Relaxed surfaces of W2SSe3 (P-6m2)

Miller indices refer to the conventional cell with roughly a = 3.3 Å, c = 26.0 Å. A slab's termination, or an adsorbate's site, needn't be the most stable one. Unless it was free, the lattice is the bulk crystal's, which may come from another functional.

A (0001) slab (2 S, 6 Se and 4 W atoms), relaxed in r2SCAN+rVV10 with the first 6 atoms held:
12
Lattice="3.2652 0 0 -1.6326 2.8278 0 0 0 37.4726" pbc="T T F"
Se 0 1.885 13.977
W 1.633 0.943 15.655
Se 0 1.885 17.332
S 1.633 0.943 20.508
W 0 1.885 22.04
S 1.633 0.943 23.571
Se 1.633 0.943 7.367
W 0 1.885 9.042
Se 1.633 0.943 10.721
Se 0 1.885 26.752
W 1.633 0.943 28.43
Se 0 1.885 30.105

A (1 1 -2 16) slab (20 S, 60 Se and 40 W atoms), relaxed in r2SCAN+rVV10:
120
Lattice="5.6555 0 0 0 36.8438 0 0 0 27.6382" pbc="T T F"
Se 1.931 22.071 7.032
Se 3.754 12.632 7.096
Se 1.926 3.263 7.194
S 3.682 31.056 7.713
Se 4.788 20.811 8.391
Se 0.896 11.397 8.474
Se 4.784 2.03 8.577
W 3.342 22.905 8.74
W 2.342 13.495 8.789
W 3.334 4.127 8.889
S 0.86 29.849 8.86
W 2.095 31.904 9.098
W 0.899 22.119 9.529
W 4.785 12.722 9.593
Se 3.763 15.218 9.575
Se 1.901 19.758 9.633
Se 1.927 24.615 9.56
W 0.895 3.357 9.694
Se 1.917 5.854 9.673
Se 3.781 10.365 9.73
Se 1.898 1 9.836
W 4.759 31.052 9.93
S 3.741 28.829 9.988
S 3.689 33.269 9.966
Se 4.734 18.496 10.768
W 3.886 20.872 10.782
Se 4.786 23.262 10.831
Se 0.946 9.12 10.875
W 1.796 11.494 10.864
Se 0.9 13.885 10.875
W 3.884 2.128 10.967
Se 4.779 4.521 10.974
Se 4.733 36.596 10.98
S 0.905 27.639 11.078
W 1.814 29.859 11.095
S 0.86 32.089 11.16
Se 1.906 17.343 11.948
Se 1.9 22.022 11.893
Se 3.785 12.657 11.961
W 0.941 19.675 11.981
Se 1.895 3.295 12.061
Se 3.774 7.978 12.056
W 4.74 10.308 12.077
S 3.74 26.515 12.148
W 0.937 0.947 12.183
W 4.699 28.717 12.196
S 3.745 30.929 12.158
Se 1.906 35.464 12.162
Se 4.735 16.172 13.127
W 3.801 18.528 13.121
Se 0.944 6.811 13.234
W 1.88 9.168 13.226
Se 0.952 11.528 13.244
Se 4.731 20.885 13.159
S 0.913 25.36 13.241
Se 4.727 2.168 13.348
W 1.865 27.573 13.28
S 0.912 29.785 13.323
Se 4.738 34.3 13.334
W 3.8 36.653 13.331
Se 1.899 14.998 14.291
W 0.973 17.357 14.307
Se 1.91 19.71 14.305
S 3.74 24.225 14.315
Se 3.78 5.639 14.394
W 4.707 7.999 14.413
Se 3.772 10.355 14.404
W 4.693 26.437 14.359
S 3.741 28.651 14.397
Se 1.907 0.995 14.511
Se 1.903 33.125 14.48
W 0.973 35.483 14.517
W 1.872 25.293 15.442
W 3.765 16.22 15.455
Se 4.734 18.546 15.476
S 0.918 23.082 15.48
S 0.912 27.495 15.49
W 1.913 6.858 15.561
Se 0.946 9.189 15.582
Se 4.723 13.872 15.577
Se 0.957 4.509 15.678
Se 4.727 31.988 15.746
W 3.768 34.336 15.658
Se 4.733 36.667 15.69
S 3.688 21.921 16.478
W 4.642 24.151 16.543
S 3.732 26.371 16.56
Se 1.952 12.645 16.664
W 1.057 15.038 16.671
Se 1.905 17.414 16.659
Se 3.727 3.281 16.763
W 4.624 5.673 16.774
Se 3.774 8.046 16.764
Se 1.959 30.748 16.807
W 1.059 33.138 16.857
Se 1.906 35.514 16.87
S 0.861 20.742 17.672
W 1.931 22.958 17.708
S 0.914 25.181 17.65
Se 4.726 16.166 17.802
Se 0.953 6.801 17.908
W 3.723 13.81 17.944
W 1.957 4.444 18.046
Se 4.745 11.313 17.965
Se 4.729 34.252 18.005
Se 0.935 1.949 18.063
Se 4.754 29.396 18.078
W 3.727 31.891 18.109
W 4.923 22.106 18.54
W 0.506 13.04 18.749
W 5.17 3.672 18.849
S 3.687 24.161 18.779
W 0.514 31.105 18.898
Se 1.956 15.136 19.061
Se 3.723 5.77 19.164
Se 1.961 33.2 19.247
S 0.854 22.954 19.925
Se 4.754 13.904 20.444
Se 0.926 4.535 20.543
Se 4.759 31.939 20.606

A (0001) slab (2 S, 6 Se and 4 W atoms), relaxed in r2SCAN+rVV10 with the first 6 atoms held:
12
Lattice="3.2652 0 0 -1.6326 2.8278 0 0 0 37.5476" pbc="T T F"
Se 0 1.885 13.609
W 1.633 0.943 15.287
Se 0 1.885 16.965
Se 1.633 0.943 20.215
W 0 1.885 21.893
Se 1.633 0.943 23.571
S 1.633 0.943 7.37
W 0 1.885 8.902
S 1.633 0.943 10.434
Se 0 1.885 26.822
W 1.633 0.943 28.5
Se 0 1.885 30.178

A (1 0 -1 10) slab (12 S, 36 Se and 24 W atoms), relaxed in r2SCAN+rVV10 with the first 24 atoms held:
72
Lattice="3.2652 0 0 0 38.4024 0 0 0 25.2645" pbc="T T F"
Se 0 2.102 11.197
S 1.633 21.402 11.304
Se 0 30.482 11.434
W 0 33.005 11.394
Se 1.633 11.431 11.597
W 1.633 13.954 11.557
S 0 25.557 11.647
W 1.633 3.932 11.794
Se 1.633 6.455 11.754
W 0 23.133 11.794
Se 1.633 34.835 11.992
Se 0 15.783 12.155
Se 1.633 0.02 13.11
S 0 19.32 13.217
Se 1.633 28.4 13.347
W 1.633 30.923 13.307
Se 0 9.348 13.51
W 0 11.872 13.47
S 1.633 23.475 13.56
W 0 1.849 13.708
Se 0 4.373 13.668
W 1.633 21.051 13.708
Se 0 32.753 13.905
Se 1.633 13.701 14.068
Se 1.633 38.001 6.129
Se 1.633 9.887 6.635
S 0 28.644 6.681
Se 0 6.395 7.289
Se 0 19.819 7.33
S 1.633 25.408 7.47
Se 0 34.695 7.516
Se 1.633 15.694 7.698
W 0 37.072 7.68
W 1.633 18.12 7.957
W 1.633 8.127 8.07
W 0 27.066 8.093
Se 1.633 4.23 9.273
S 0 23.393 9.41
Se 1.633 32.592 9.51
W 1.633 35.134 9.48
W 0 16.082 9.633
Se 0 13.551 9.665
S 1.633 27.576 9.779
W 0 6.06 9.871
Se 0 8.658 9.883
W 1.633 25.109 9.922
Se 0 37.003 10.109
Se 1.633 17.972 10.323
Se 0 36.238 14.946
S 1.633 17.3 15.045
Se 0 26.198 15.219
W 0 28.798 15.23
Se 1.633 7.146 15.385
W 1.633 9.745 15.394
S 0 21.473 15.453
Se 1.633 2.253 15.6
W 0 19.08 15.6
W 1.633 38.125 15.632
Se 1.633 30.629 15.829
Se 0 11.577 15.991
W 1.633 26.735 17.03
W 0 7.682 17.197
W 1.633 17.137 17.296
W 0 36.08 17.312
S 1.633 19.456 17.389
Se 0 0.108 17.566
Se 0 28.466 17.814
S 0 15.579 17.869
Se 1.633 34.368 17.901
Se 1.633 9.415 17.976
Se 1.633 24.975 18.468
Se 0 5.924 18.638

A (10-16) slab (20 S, 60 Se and 40 W atoms), relaxed in r2SCAN+rVV10 with the first 44 atoms held:
120
Lattice="6.5304 0 0 0 31.032 0 0 0 26.5784" pbc="T T F"
W 1.633 2.769 11.444
W 4.898 2.769 11.444
Se 0 4.69 11.572
Se 3.265 4.69 11.572
W 0 18.471 11.565
W 3.265 18.471 11.565
Se 1.633 20.391 11.693
Se 4.898 20.391 11.693
Se 0 8.442 11.771
Se 3.265 8.442 11.771
W 1.633 10.362 11.899
W 4.898 10.362 11.899
S 1.633 24.081 11.851
S 4.898 24.081 11.851
W 0 25.878 11.899
W 3.265 25.878 11.899
Se 1.633 0.334 12.105
Se 4.898 0.334 12.105
Se 0 16.035 12.226
Se 3.265 16.035 12.226
S 1.633 26.646 13.526
S 4.898 26.646 13.526
Se 0 11.252 13.606
Se 3.265 11.252 13.606
W 0 1.223 13.812
W 3.265 1.223 13.812
Se 1.633 3.144 13.94
Se 4.898 3.144 13.94
W 1.633 16.925 13.933
W 4.898 16.925 13.933
Se 1.633 6.896 14.139
Se 4.898 6.896 14.139
Se 0 18.845 14.061
Se 3.265 18.845 14.061
S 0 22.534 14.219
S 3.265 22.534 14.219
W 0 8.816 14.267
W 3.265 8.816 14.267
W 1.633 24.332 14.267
W 4.898 24.332 14.267
Se 0 29.82 14.473
Se 3.265 29.82 14.473
Se 1.633 14.489 14.594
Se 4.898 14.489 14.594
Se 1.633 3.533 7.378
Se 0 19.335 7.425
Se 3.265 19.318 7.426
Se 4.898 5.389 7.697
Se 3.367 13.204 7.742
Se 6.431 13.208 7.745
S 1.605 28.628 7.986
S 4.926 28.626 7.986
W 0.025 4.323 9.113
W 3.24 4.323 9.113
Se 0 21.933 9.129
Se 1.633 6.241 9.207
W 1.637 20.032 9.199
W 4.893 20.031 9.199
Se 3.265 21.943 9.154
Se 4.898 9.916 9.308
Se 1.633 10.101 9.32
S 0 25.547 9.45
S 3.266 25.721 9.454
W 3.422 11.885 9.606
W 6.375 11.885 9.606
Se 3.275 1.897 9.698
Se 6.52 1.897 9.699
W 1.48 27.389 9.698
W 5.051 27.389 9.699
Se 1.633 17.592 9.836
Se 4.898 17.591 9.836
Se 1.633 12.837 11.136
S 3.264 28.216 11.157
Se 4.898 12.911 11.297
S 0.002 28.28 11.312
S 0 25.178 15.84
S 3.266 25.151 15.856
Se 1.631 9.654 16.009
Se 4.899 9.677 15.996
W 1.632 30.637 16.224
W 4.898 30.656 16.229
Se 0.026 1.54 16.323
Se 3.239 1.54 16.323
W 0 15.353 16.332
W 3.265 15.328 16.356
Se 0.005 5.234 16.487
Se 3.26 5.234 16.487
Se 1.642 17.265 16.464
Se 4.888 17.265 16.464
S 1.631 21.038 16.526
S 4.9 21.038 16.526
W 4.898 7.223 16.632
W 0 22.895 16.566
W 3.266 22.879 16.605
W 1.633 7.211 16.672
Se 4.897 28.17 16.666
Se 3.264 12.819 16.985
Se 1.633 28.165 17.033
Se 0 12.957 17.434
S 1.605 23.744 18.231
S 4.926 23.745 18.231
Se 3.288 8.095 18.447
Se 6.507 8.095 18.448
W 1.911 14.308 18.423
W 4.619 14.308 18.423
W 3.502 29.165 18.449
W 6.293 29.165 18.449
Se 4.898 0.166 18.699
W 1.396 21.504 18.741
W 5.134 21.505 18.742
W 3.544 5.712 18.819
W 6.251 5.712 18.819
Se 1.632 30.856 18.826
Se 6.53 15.906 18.958
S -0.001 20.079 19.925
Se 4.897 4.131 20.097
Se 4.898 27.986 20.113
S 3.265 21.268 20.161
Se 1.632 5.428 20.375
Se 3.265 14.565 20.447

A (10-16) slab (20 S, 60 Se and 40 W atoms), relaxed in r2SCAN+rVV10 with the first 44 atoms held:
120
Lattice="6.5304 0 0 0 31.032 0 0 0 26.5784" pbc="T T F"
W 1.633 2.769 11.444
W 4.898 2.769 11.444
Se 0 4.69 11.572
Se 3.265 4.69 11.572
W 0 18.471 11.565
W 3.265 18.471 11.565
Se 1.633 20.391 11.693
Se 4.898 20.391 11.693
Se 0 8.442 11.771
Se 3.265 8.442 11.771
W 1.633 10.362 11.899
W 4.898 10.362 11.899
S 1.633 24.081 11.851
S 4.898 24.081 11.851
W 0 25.878 11.899
W 3.265 25.878 11.899
Se 1.633 0.334 12.105
Se 4.898 0.334 12.105
Se 0 16.035 12.226
Se 3.265 16.035 12.226
S 1.633 26.646 13.526
S 4.898 26.646 13.526
Se 0 11.252 13.606
Se 3.265 11.252 13.606
W 0 1.223 13.812
W 3.265 1.223 13.812
Se 1.633 3.144 13.94
Se 4.898 3.144 13.94
W 1.633 16.925 13.933
W 4.898 16.925 13.933
Se 1.633 6.896 14.139
Se 4.898 6.896 14.139
Se 0 18.845 14.061
Se 3.265 18.845 14.061
S 0 22.534 14.219
S 3.265 22.534 14.219
W 0 8.816 14.267
W 3.265 8.816 14.267
W 1.633 24.332 14.267
W 4.898 24.332 14.267
Se 0 29.82 14.473
Se 3.265 29.82 14.473
Se 1.633 14.489 14.594
Se 4.898 14.489 14.594
Se 1.633 3.546 7.374
Se 0 19.33 7.427
Se 3.265 19.316 7.428
Se 4.898 5.411 7.705
Se 3.369 13.202 7.745
Se 6.429 13.203 7.745
S 1.603 28.621 7.982
S 4.929 28.62 7.982
W 0.025 4.33 9.111
W 3.241 4.331 9.111
Se 0 21.932 9.131
Se 1.633 6.249 9.206
W 1.637 20.03 9.199
W 4.894 20.03 9.199
Se 3.265 21.94 9.153
Se 4.898 9.92 9.309
Se 1.633 10.096 9.319
S 0 25.545 9.451
S 3.266 25.716 9.453
W 3.413 11.884 9.608
W 6.383 11.884 9.608
Se 3.275 1.903 9.697
Se 6.521 1.902 9.697
W 1.482 27.385 9.695
W 5.048 27.386 9.697
Se 1.633 17.591 9.836
Se 4.898 17.59 9.836
Se 1.633 12.84 11.141
S 3.264 28.216 11.155
Se 4.898 12.909 11.293
S 0.002 28.278 11.307
S 0 25.175 15.841
S 3.266 25.153 15.856
Se 1.631 9.654 16.009
Se 4.899 9.676 15.997
W 1.632 30.636 16.224
W 4.898 30.653 16.234
Se 0.026 1.539 16.322
Se 3.239 1.539 16.322
W 0 15.351 16.334
W 3.265 15.328 16.354
Se 0.006 5.233 16.487
Se 3.259 5.233 16.487
Se 1.642 17.265 16.464
Se 4.888 17.265 16.464
S 1.638 21.037 16.523
S 4.892 21.037 16.523
W 4.898 7.223 16.633
W -0.001 22.892 16.567
W 3.266 22.882 16.604
W 1.633 7.211 16.671
Se 4.897 28.166 16.665
Se 3.264 12.818 16.98
Se 1.633 28.162 17.039
Se 0 12.95 17.436
S 1.601 23.746 18.226
S 4.929 23.747 18.226
Se 3.288 8.096 18.446
Se 6.508 8.096 18.446
W 1.91 14.304 18.419
W 4.62 14.303 18.419
W 3.504 29.176 18.443
W 6.291 29.176 18.442
Se 4.898 0.179 18.703
W 1.414 21.503 18.738
W 5.116 21.504 18.738
W 3.543 5.713 18.818
W 6.253 5.712 18.817
Se 1.632 30.862 18.831
Se 6.53 15.903 18.956
S 6.529 20.037 19.841
Se 4.897 4.138 20.102
Se 4.898 28.004 20.11
S 3.265 21.327 20.18
Se 1.633 5.445 20.38
Se 3.265 14.566 20.441
